Relaxed crystal structures

CuIn3P2S2 (P-4m2), relaxed in r2SCAN+rVV10:
{"group": "P-4m2", "cell": {"a": 4.068, "c": 11.202}, "sites": [["Cu", "1a", 0, 0, 0], ["In", "1d", 0, 0, 0.5], ["In", "2f", 0.5, 0.5, 0.232], ["P", "2g", 0, 0.5, 0.3656], ["S", "2g", 0, 0.5, 0.8989]]}

BeIn2GeN4 (Pmn21), relaxed in r2SCAN+rVV10:
{"group": "Pmn2_1", "cell": {"a": 6.444, "b": 5.695, "c": 5.256}, "sites": [["In", "4b", 0.2509, 0.3211, 0], ["Be", "2a", 0, 0.8475, 0.0058], ["Ge", "2a", 0, 0.1575, 0.5021], ["N", "4b", 0.2529, 0.3083, 0.4119], ["N", "2a", 0, 0.1202, 0.8542], ["N", "2a", 0, 0.8708, 0.337]]}
